Relaxed structures from a DFT study of MoO2Cl2 adsorbed on chlorinated monoclinic HfO2(-111), with 2.3 terminal Cl and 6.9 bridging Cl per nm²

They can include metastable forms and reference structures, such as a clean host or a free molecule. Learned potentials proposed many of the starting structures, and made any amorphous part.

A slab (Cl26Hf36MoO62), relaxed in r2SCAN+rVV10 with the first 42 atoms held:
125
Lattice="11.8704 0 0 -4.9449 11.0328 0 0 0 32" pbc="T T F"
Cl 4.511 2.11 5
Cl -1.092 5.788 5.001
Cl 5.171 9.465 5
Cl -0.351 2.509 5.469
Cl 5.913 6.187 5.468
Cl 0.31 9.863 5.469
Cl 7.944 3.608 5.684
Cl 2.34 7.286 5.684
Cl -3.265 10.963 5.684
Cl 7.888 0.628 5.99
Cl 2.283 4.305 5.99
Cl -3.322 7.982 5.99
O 10.39 0.469 7.192
Hf 9.594 2.335 7.177
O 4.785 4.146 7.191
Hf 3.989 6.012 7.177
O -0.821 7.824 7.192
Hf -1.616 9.69 7.177
Hf 3.752 2.41 7.281
Hf -1.853 6.087 7.281
Hf 4.412 9.765 7.281
O 4.139 0.48 7.472
O -1.466 4.158 7.473
O 4.799 7.835 7.473
Hf 6.124 0.074 7.667
Hf 0.519 3.752 7.667
Hf 6.784 7.429 7.666
O 1.78 2.051 7.759
O 8.045 5.729 7.76
O 2.44 9.406 7.759
Hf 0.452 0.42 7.875
Hf 6.717 4.098 7.874
Hf 1.112 7.775 7.874
O 5.896 2.092 8.122
O 0.29 5.77 8.122
O 6.556 9.447 8.122
O -0.585 2.196 8.509
O 5.681 5.873 8.509
O 0.076 9.551 8.509
O 8.383 2.891 8.671
O 2.777 6.569 8.671
O -2.828 10.246 8.671
O 3.761 2.921 9.389
O -1.846 6.6 9.388
O 4.42 10.276 9.387
O 6.624 0.19 9.747
O 1.02 3.868 9.747
O 7.282 7.545 9.747
O 0.229 0.289 9.986
O 6.494 3.967 9.985
O 0.89 7.645 9.986
Hf 5.441 2.03 10.279
Hf -0.168 5.712 10.284
Hf 6.099 9.386 10.283
O 4.193 0.41 10.45
O -1.412 4.087 10.449
O 4.85 7.763 10.451
Hf -0.273 2.314 10.624
Hf 5.992 5.992 10.623
Hf 0.386 9.672 10.627
Hf 8.529 3.48 10.665
Hf 2.922 7.154 10.668
Hf -2.683 10.833 10.668
O 9.673 1.692 10.829
O 4.066 5.367 10.831
O -1.538 9.047 10.829
Hf 8.431 0.06 10.979
Hf 2.819 3.739 10.978
Hf -2.781 7.418 10.981
O 1.756 1.819 11.296
O 8.02 5.5 11.294
O 2.412 9.175 11.298
O 7.24 1.911 11.511
O 1.631 5.585 11.518
O -3.971 9.265 11.512
O 4.496 2.838 11.884
O -1.108 6.522 11.884
O 5.155 10.195 11.881
O -0.119 2.906 12.643
O 6.14 6.582 12.643
O 8.852 3.591 12.746
O 0.53 10.262 12.65
O 3.239 7.259 12.752
O -2.363 10.943 12.752
O 7.978 0.004 13.141
O 2.375 3.675 13.142
O -3.235 7.357 13.145
Hf 1.548 1.673 13.415
Hf 7.816 5.359 13.411
Hf 2.203 9.035 13.415
O 0.202 0.059 13.497
O 6.477 3.743 13.488
O 0.868 7.412 13.511
Hf 7.739 2.026 13.56
Hf 2.127 5.698 13.571
Hf -3.48 9.38 13.571
O 9.721 1.625 13.806
O 4.111 5.294 13.821
O -1.494 8.979 13.812
Hf 4.507 3.362 13.964
Hf -1.105 7.049 13.995
Hf 5.157 10.725 13.989
O 3.462 1.627 14.132
Hf -1.35 3.446 14.137
O -2.139 5.309 14.117
Hf 4.909 7.121 14.137
O 4.119 8.984 14.111
Hf -0.694 10.796 14.159
Cl 5.997 1.487 15.24
Cl 0.384 5.144 15.269
Cl 6.635 8.813 15.258
Cl 0.313 2.168 15.609
Cl 6.574 5.836 15.608
Cl 0.987 9.537 15.608
Cl 8.593 3.263 15.807
Cl 2.985 6.939 15.813
Cl -2.671 10.6 15.783
Cl 3.758 3.674 16.282
Cl -1.814 7.346 16.291
Cl 4.444 11.022 16.285
O 4.463 0.655 17.66
Cl 6.154 3.203 18.759
Mo 4.448 1.742 18.946
Cl 2.385 2.585 19.274
O 4.783 0.83 20.306

A slab (Cl26Hf36MoO62), relaxed in r2SCAN+rVV10 with the first 42 atoms held:
125
Lattice="11.8704 0 0 -4.9449 11.0328 0 0 0 32" pbc="T T F"
Cl 4.511 2.11 5
Cl -1.092 5.788 5.001
Cl 5.171 9.465 5
Cl -0.351 2.509 5.469
Cl 5.913 6.187 5.468
Cl 0.31 9.863 5.469
Cl 7.944 3.608 5.684
Cl 2.34 7.286 5.684
Cl -3.265 10.963 5.684
Cl 7.888 0.628 5.99
Cl 2.283 4.305 5.99
Cl -3.322 7.982 5.99
O 10.39 0.469 7.192
Hf 9.594 2.335 7.177
O 4.785 4.146 7.191
Hf 3.989 6.012 7.177
O -0.821 7.824 7.192
Hf -1.616 9.69 7.177
Hf 3.752 2.41 7.281
Hf -1.853 6.087 7.281
Hf 4.412 9.765 7.281
O 4.139 0.48 7.472
O -1.466 4.158 7.473
O 4.799 7.835 7.473
Hf 6.124 0.074 7.667
Hf 0.519 3.752 7.667
Hf 6.784 7.429 7.666
O 1.78 2.051 7.759
O 8.045 5.729 7.76
O 2.44 9.406 7.759
Hf 0.452 0.42 7.875
Hf 6.717 4.098 7.874
Hf 1.112 7.775 7.874
O 5.896 2.092 8.122
O 0.29 5.77 8.122
O 6.556 9.447 8.122
O -0.585 2.196 8.509
O 5.681 5.873 8.509
O 0.076 9.551 8.509
O 8.383 2.891 8.671
O 2.777 6.569 8.671
O -2.828 10.246 8.671
O 3.76 2.921 9.389
O -1.846 6.599 9.389
O 4.42 10.276 9.387
O 6.624 0.19 9.748
O 1.02 3.868 9.747
O 7.283 7.545 9.747
O 0.229 0.289 9.986
O 6.494 3.967 9.985
O 0.889 7.644 9.986
Hf 5.44 2.031 10.281
Hf -0.168 5.711 10.284
Hf 6.099 9.386 10.283
O -1.412 4.087 10.449
O 4.192 0.41 10.45
O 4.851 7.764 10.451
Hf -0.273 2.315 10.623
Hf 5.992 5.993 10.623
Hf 0.386 9.671 10.625
Hf 8.529 3.48 10.665
Hf 2.922 7.154 10.668
Hf -2.683 10.832 10.668
O 9.673 1.692 10.828
O 4.066 5.367 10.831
O -1.538 9.047 10.829
Hf 8.43 0.061 10.979
Hf 2.821 3.738 10.98
Hf -2.781 7.418 10.982
O 1.755 1.819 11.296
O 8.02 5.5 11.295
O 2.413 9.175 11.296
O 7.24 1.911 11.511
O 1.632 5.585 11.518
O -3.971 9.264 11.514
O 4.496 2.839 11.885
O -1.108 6.522 11.884
O 5.156 10.196 11.882
O -0.12 2.906 12.642
O 6.141 6.583 12.643
O 0.531 10.259 12.648
O 8.851 3.591 12.746
O 3.239 7.26 12.752
O -2.364 10.942 12.752
O 7.977 0.002 13.14
O 2.373 3.676 13.144
O -3.235 7.357 13.146
Hf 1.546 1.674 13.414
Hf 7.814 5.357 13.412
Hf 2.204 9.034 13.412
O 0.203 0.058 13.501
O 6.475 3.742 13.493
O 0.869 7.412 13.511
Hf 7.738 2.026 13.561
Hf 2.127 5.698 13.571
Hf -3.48 9.379 13.572
O 9.72 1.623 13.805
O 4.111 5.296 13.817
O -1.494 8.978 13.812
Hf 4.504 3.364 13.977
Hf -1.104 7.048 13.993
Hf 5.157 10.724 13.988
O 3.459 1.628 14.128
Hf -1.353 3.445 14.137
O -2.14 5.309 14.117
Hf 4.91 7.12 14.137
O 4.12 8.984 14.114
Hf -0.695 10.798 14.152
Cl 5.992 1.475 15.232
Cl 0.383 5.142 15.268
Cl 6.637 8.818 15.262
Cl 0.309 2.165 15.608
Cl 6.575 5.839 15.607
Cl 0.984 9.53 15.608
Cl 8.59 3.26 15.801
Cl 2.987 6.936 15.816
Cl -2.656 10.603 15.791
Cl 3.771 3.666 16.289
Cl -1.812 7.344 16.293
Cl 4.433 11.022 16.286
O 4.543 0.617 17.755
O 6.34 2.59 18.186
Mo 5.173 1.644 18.929
Cl 3.565 2.905 19.862
Cl 6.168 0.395 20.505

A slab (Cl26Hf36MoO62), relaxed in r2SCAN+rVV10 with the first 42 atoms held:
125
Lattice="11.8704 0 0 -4.9449 11.0328 0 0 0 32" pbc="T T F"
Cl 4.511 2.11 5
Cl -1.092 5.788 5.001
Cl 5.171 9.465 5
Cl -0.351 2.509 5.469
Cl 5.913 6.187 5.468
Cl 0.31 9.863 5.469
Cl 7.944 3.608 5.684
Cl 2.34 7.286 5.684
Cl -3.265 10.963 5.684
Cl 7.888 0.628 5.99
Cl 2.283 4.305 5.99
Cl -3.322 7.982 5.99
O 10.39 0.469 7.192
Hf 9.594 2.335 7.177
O 4.785 4.146 7.191
Hf 3.989 6.012 7.177
O -0.821 7.824 7.192
Hf -1.616 9.69 7.177
Hf 3.752 2.41 7.281
Hf -1.853 6.087 7.281
Hf 4.412 9.765 7.281
O 4.139 0.48 7.472
O -1.466 4.158 7.473
O 4.799 7.835 7.473
Hf 6.124 0.074 7.667
Hf 0.519 3.752 7.667
Hf 6.784 7.429 7.666
O 1.78 2.051 7.759
O 8.045 5.729 7.76
O 2.44 9.406 7.759
Hf 0.452 0.42 7.875
Hf 6.717 4.098 7.874
Hf 1.112 7.775 7.874
O 5.896 2.092 8.122
O 0.29 5.77 8.122
O 6.556 9.447 8.122
O -0.585 2.196 8.509
O 5.681 5.873 8.509
O 0.076 9.551 8.509
O 8.383 2.891 8.671
O 2.777 6.569 8.671
O -2.828 10.246 8.671
O 3.761 2.921 9.388
O -1.846 6.599 9.389
O 4.419 10.276 9.389
O 6.624 0.19 9.747
O 1.019 3.868 9.747
O 7.283 7.545 9.747
O 0.229 0.288 9.986
O 6.495 3.967 9.986
O 0.89 7.645 9.986
Hf 5.441 2.031 10.281
Hf -0.168 5.712 10.284
Hf 6.098 9.387 10.284
O 4.193 0.41 10.452
O -1.413 4.087 10.451
O 4.851 7.764 10.453
Hf -0.273 2.314 10.622
Hf 5.993 5.993 10.623
Hf 0.388 9.67 10.623
Hf 8.527 3.478 10.667
Hf 2.922 7.155 10.668
Hf -2.682 10.832 10.667
O 9.672 1.692 10.826
O 4.066 5.368 10.829
O -1.538 9.047 10.828
Hf 8.43 0.062 10.983
Hf 2.82 3.741 10.977
Hf -2.782 7.417 10.982
O 1.756 1.819 11.293
O 8.02 5.498 11.296
O 2.415 9.174 11.298
O 7.239 1.908 11.516
O 1.632 5.587 11.518
O -3.972 9.263 11.516
O 4.498 2.845 11.883
O -1.107 6.524 11.883
O 5.157 10.199 11.883
O -0.119 2.903 12.639
O 6.142 6.581 12.644
O 0.537 10.26 12.644
O 8.847 3.587 12.748
O -2.367 10.939 12.75
O 3.239 7.26 12.752
O 7.974 0.002 13.148
O 2.372 3.678 13.138
O -3.236 7.356 13.147
Hf 1.546 1.675 13.41
Hf 7.814 5.355 13.415
Hf 2.209 9.033 13.414
O 0.207 0.056 13.506
O 6.475 3.737 13.495
O 0.869 7.415 13.513
Hf 7.736 2.023 13.574
Hf 2.127 5.699 13.573
Hf -3.479 9.377 13.573
O 9.722 1.621 13.796
O 4.111 5.297 13.817
O -1.493 8.979 13.809
Hf 4.503 3.365 13.968
Hf -1.104 7.048 13.994
Hf 5.16 10.724 13.992
O 3.465 1.627 14.108
Hf -1.352 3.444 14.134
O -2.138 5.308 14.11
Hf 4.913 7.119 14.14
O 4.127 8.983 14.11
Hf -0.692 10.798 14.139
Cl 5.977 1.493 15.267
Cl 0.38 5.144 15.267
Cl 6.644 8.818 15.269
Cl 0.309 2.165 15.604
Cl 6.568 5.832 15.609
Cl 0.98 9.54 15.609
Cl 8.598 3.261 15.796
Cl 2.983 6.945 15.813
Cl -2.631 10.614 15.802
Cl 3.69 3.665 16.263
Cl -1.82 7.346 16.287
Cl 4.429 11.025 16.281
O 6.414 3.4 18.065
Cl 4.407 0.86 18.44
Mo 5.264 2.829 19.147
Cl 3.762 4.421 19.674
O 6.099 2.49 20.557

A slab (Cl26Hf36MoO62), relaxed in r2SCAN+rVV10 with the first 42 atoms held:
125
Lattice="11.8704 0 0 -4.9449 11.0328 0 0 0 32" pbc="T T F"
Cl 4.511 2.11 5
Cl -1.092 5.788 5.001
Cl 5.171 9.465 5
Cl -0.351 2.509 5.469
Cl 5.913 6.187 5.468
Cl 0.31 9.863 5.469
Cl 7.944 3.608 5.684
Cl 2.34 7.286 5.684
Cl -3.265 10.963 5.684
Cl 7.888 0.628 5.99
Cl 2.283 4.305 5.99
Cl -3.322 7.982 5.99
O 10.39 0.469 7.192
Hf 9.594 2.335 7.177
O 4.785 4.146 7.191
Hf 3.989 6.012 7.177
O -0.821 7.824 7.192
Hf -1.616 9.69 7.177
Hf 3.752 2.41 7.281
Hf -1.853 6.087 7.281
Hf 4.412 9.765 7.281
O 4.139 0.48 7.472
O -1.466 4.158 7.473
O 4.799 7.835 7.473
Hf 6.124 0.074 7.667
Hf 0.519 3.752 7.667
Hf 6.784 7.429 7.666
O 1.78 2.051 7.759
O 8.045 5.729 7.76
O 2.44 9.406 7.759
Hf 0.452 0.42 7.875
Hf 6.717 4.098 7.874
Hf 1.112 7.775 7.874
O 5.896 2.092 8.122
O 0.29 5.77 8.122
O 6.556 9.447 8.122
O -0.585 2.196 8.509
O 5.681 5.873 8.509
O 0.076 9.551 8.509
O 8.383 2.891 8.671
O 2.777 6.569 8.671
O -2.828 10.246 8.671
O 3.759 2.921 9.389
O -1.845 6.599 9.387
O 4.42 10.276 9.389
O 6.625 0.19 9.748
O 1.018 3.867 9.747
O 7.284 7.545 9.748
O 0.229 0.29 9.985
O 6.495 3.966 9.986
O 0.889 7.645 9.986
Hf 5.438 2.033 10.284
Hf -0.166 5.709 10.283
Hf 6.098 9.387 10.283
O 4.193 0.409 10.45
O -1.414 4.087 10.451
O 4.852 7.764 10.45
Hf -0.273 2.315 10.623
Hf 5.991 5.994 10.624
Hf 0.388 9.67 10.623
Hf 8.527 3.475 10.667
Hf 2.922 7.155 10.668
Hf -2.682 10.834 10.665
O 9.672 1.69 10.829
O 4.067 5.369 10.828
O -1.538 9.047 10.829
Hf 8.429 0.059 10.983
Hf 2.824 3.74 10.982
Hf -2.781 7.417 10.978
O 1.754 1.821 11.296
O 8.018 5.497 11.294
O 2.415 9.174 11.298
O 7.238 1.906 11.519
O 1.633 5.586 11.514
O -3.971 9.266 11.513
O 4.497 2.844 11.884
O -1.11 6.518 11.883
O 5.157 10.196 11.885
O -0.125 2.904 12.643
O 6.138 6.582 12.646
O 0.54 10.261 12.642
O -2.362 10.944 12.748
O 8.844 3.584 12.751
O 3.241 7.264 12.751
O 2.369 3.679 13.147
O -3.234 7.357 13.14
O 3.032 11.031 13.15
Hf 1.548 1.679 13.412
Hf 7.81 5.356 13.409
Hf 2.208 9.029 13.416
O 0.209 0.061 13.505
O 6.474 3.733 13.508
O 0.862 7.414 13.498
Hf 7.732 2.021 13.572
Hf 2.124 5.701 13.573
Hf -3.475 9.38 13.563
O 9.715 1.621 13.814
O 4.111 5.299 13.808
O -1.493 8.979 13.809
Hf 4.501 3.37 13.993
Hf -1.109 7.047 13.986
Hf 5.162 10.723 13.993
O 3.465 1.631 14.116
Hf -1.356 3.444 14.137
O -2.147 5.307 14.114
Hf 4.909 7.118 14.148
O 4.124 8.982 14.124
Hf -0.691 10.8 14.134
Cl 6.657 8.819 15.249
Cl 5.988 1.466 15.269
Cl 0.368 5.147 15.264
Cl 0.316 2.17 15.608
Cl 6.585 5.839 15.602
Cl 0.967 9.52 15.608
Cl 8.595 3.256 15.818
Cl 2.949 6.929 15.785
Cl -2.617 10.62 15.806
Cl 3.791 3.67 16.291
Cl -1.847 7.346 16.285
Cl 4.471 11.015 16.299
O 5.208 7.756 17.841
Cl 7.368 9.944 18.78
Mo 6.304 7.993 19.094
Cl 7.728 6.261 19.165
O 5.416 8.054 20.512

A slab (Cl26Hf36MoO62), relaxed in r2SCAN+rVV10 with the first 42 atoms held:
125
Lattice="11.8704 0 0 -4.9449 11.0328 0 0 0 32" pbc="T T F"
Cl 4.511 2.11 5
Cl -1.092 5.788 5.001
Cl 5.171 9.465 5
Cl -0.351 2.509 5.469
Cl 5.913 6.187 5.468
Cl 0.31 9.863 5.469
Cl 7.944 3.608 5.684
Cl 2.34 7.286 5.684
Cl -3.265 10.963 5.684
Cl 7.888 0.628 5.99
Cl 2.283 4.305 5.99
Cl -3.322 7.982 5.99
O 10.39 0.469 7.192
Hf 9.594 2.335 7.177
O 4.785 4.146 7.191
Hf 3.989 6.012 7.177
O -0.821 7.824 7.192
Hf -1.616 9.69 7.177
Hf 3.752 2.41 7.281
Hf -1.853 6.087 7.281
Hf 4.412 9.765 7.281
O 4.139 0.48 7.472
O -1.466 4.158 7.473
O 4.799 7.835 7.473
Hf 6.124 0.074 7.667
Hf 0.519 3.752 7.667
Hf 6.784 7.429 7.666
O 1.78 2.051 7.759
O 8.045 5.729 7.76
O 2.44 9.406 7.759
Hf 0.452 0.42 7.875
Hf 6.717 4.098 7.874
Hf 1.112 7.775 7.874
O 5.896 2.092 8.122
O 0.29 5.77 8.122
O 6.556 9.447 8.122
O -0.585 2.196 8.509
O 5.681 5.873 8.509
O 0.076 9.551 8.509
O 8.383 2.891 8.671
O 2.777 6.569 8.671
O -2.828 10.246 8.671
O 3.761 2.92 9.385
O -1.842 6.6 9.395
O 4.42 10.28 9.384
O 6.621 0.193 9.748
O 1.019 3.866 9.749
O 7.287 7.544 9.746
O 0.23 0.29 9.986
O 6.495 3.97 9.984
O 0.886 7.643 9.986
Hf 5.441 2.031 10.281
Hf -0.165 5.707 10.288
Hf 6.098 9.388 10.281
O 4.188 0.407 10.445
O -1.413 4.087 10.443
O 4.854 7.765 10.444
Hf -0.275 2.319 10.631
Hf 5.994 5.994 10.624
Hf 0.385 9.669 10.621
Hf 8.528 3.483 10.667
Hf 2.925 7.159 10.66
Hf -2.683 10.832 10.667
O 9.673 1.697 10.831
O 4.069 5.368 10.828
O -1.539 9.04 10.843
Hf 8.43 0.067 10.976
Hf 2.827 3.736 10.977
Hf -2.781 7.407 10.987
O 1.749 1.818 11.303
O 8.018 5.501 11.298
O 2.412 9.18 11.284
O 7.246 1.921 11.505
O 1.639 5.589 11.504
O -3.975 9.257 11.513
O 4.496 2.833 11.879
O -1.116 6.489 11.904
O 5.152 10.198 11.877
O 6.149 6.592 12.644
O 0.518 10.251 12.64
O -0.133 2.922 12.656
O 3.25 7.271 12.739
O -2.362 10.93 12.749
O 8.861 3.62 12.761
O 7.968 0.005 13.137
O 2.378 3.679 13.134
O -3.224 7.354 13.164
Hf 1.535 1.682 13.417
Hf 7.811 5.361 13.424
Hf 2.212 9.037 13.399
O 0.2 0.064 13.492
O 6.468 3.742 13.49
Hf 2.14 5.704 13.548
O 0.87 7.417 13.489
Hf 7.728 2.029 13.566
Hf -3.49 9.384 13.557
O 9.716 1.628 13.786
O 4.121 5.302 13.8
O -1.514 8.965 13.886
Hf 4.494 3.367 13.985
Hf -1.088 7.04 14.012
Hf 5.155 10.733 13.988
O 3.447 1.626 14.115
Hf 4.912 7.125 14.138
O 4.125 8.989 14.111
Hf -0.7 10.797 14.139
Hf -1.37 3.454 14.165
O -2.18 5.332 14.256
Cl 5.959 1.458 15.241
Cl 0.419 5.12 15.212
Cl 6.65 8.814 15.256
Cl 0.285 2.16 15.616
Cl 6.579 5.838 15.611
Cl 1.015 9.532 15.576
Cl 8.505 3.174 15.768
Cl 2.985 6.934 15.803
Cl -2.664 10.62 15.797
O -1.347 7.345 16.049
Cl 3.78 3.666 16.276
Cl 4.462 11.015 16.283
Cl -1.604 4.998 17.714
O 8.378 7.646 17.708
Mo -1.867 7.313 17.805
Cl -0.781 9.281 18.255
Cl -1.648 6.928 20.087
